Relaxed crystal structures

Ta2NbRu3 (Pmma), relaxed in r2SCAN:
{"group": "Pmma", "cell": {"a": 13.634, "b": 3.048, "c": 4.545}, "sites": [["Ta", "4i", 0.0774, 0, 0.1991], ["Nb", "2e", 0.25, 0, 0.6869], ["Ru", "2f", 0.25, 0.5, 0.1819], ["Ru", "4j", 0.0928, 0.5, 0.6874]]}

TaNb2Au (Cmmm), relaxed in r2SCAN:
{"group": "Cmmm", "cell": {"a": 3.479, "b": 4.396, "c": 9.268}, "sites": [["Ta", "2a", 0, 0, 0], ["Nb", "4l", 0, 0.5, 0.2509], ["Au", "2d", 0, 0, 0.5]]}

TaNb2Pd (Cmmm), relaxed in r2SCAN:
{"group": "Cmmm", "cell": {"a": 3.428, "b": 4.427, "c": 9.016}, "sites": [["Ta", "2a", 0, 0, 0], ["Nb", "4l", 0, 0.5, 0.2591], ["Pd", "2d", 0, 0, 0.5]]}

Ta2NbRh3 (Pmma), relaxed in r2SCAN:
{"group": "Pmma", "cell": {"a": 13.697, "b": 2.846, "c": 4.815}, "sites": [["Ta", "4i", 0.0864, 0, 0.1789], ["Nb", "2e", 0.25, 0, 0.5589], ["Rh", "2f", 0.25, 0.5, 0.0438], ["Rh", "4j", 0.0807, 0.5, 0.6814]]}

Ta2NbPd3 (Pmma), relaxed in r2SCAN:
{"group": "Pmma", "cell": {"a": 13.84, "b": 2.8, "c": 4.977}, "sites": [["Ta", "4i", 0.0831, 0, 0.1544], ["Nb", "2e", 0.25, 0, 0.4926], ["Pd", "2f", 0.25, 0.5, -0.0101], ["Pd", "4j", 0.0826, 0.5, 0.6572]]}

TaNbTc2 (Fm-3m), relaxed in r2SCAN:
{"group": "Fm-3m", "cell": {"a": 6.347}, "sites": [["Ta", "4a", 0, 0, 0], ["Nb", "4b", 0.5, 0.5, 0.5], ["Tc", "8c", 0.25, 0.25, 0.25]]}

Ta2Nb (Fmmm), relaxed in r2SCAN:
{"group": "Fmmm", "cell": {"a": 3.298, "b": 4.676, "c": 14.043}, "sites": [["Nb", "4a", 0, 0, 0], ["Ta", "8i", 0, 0, 0.3329]]}
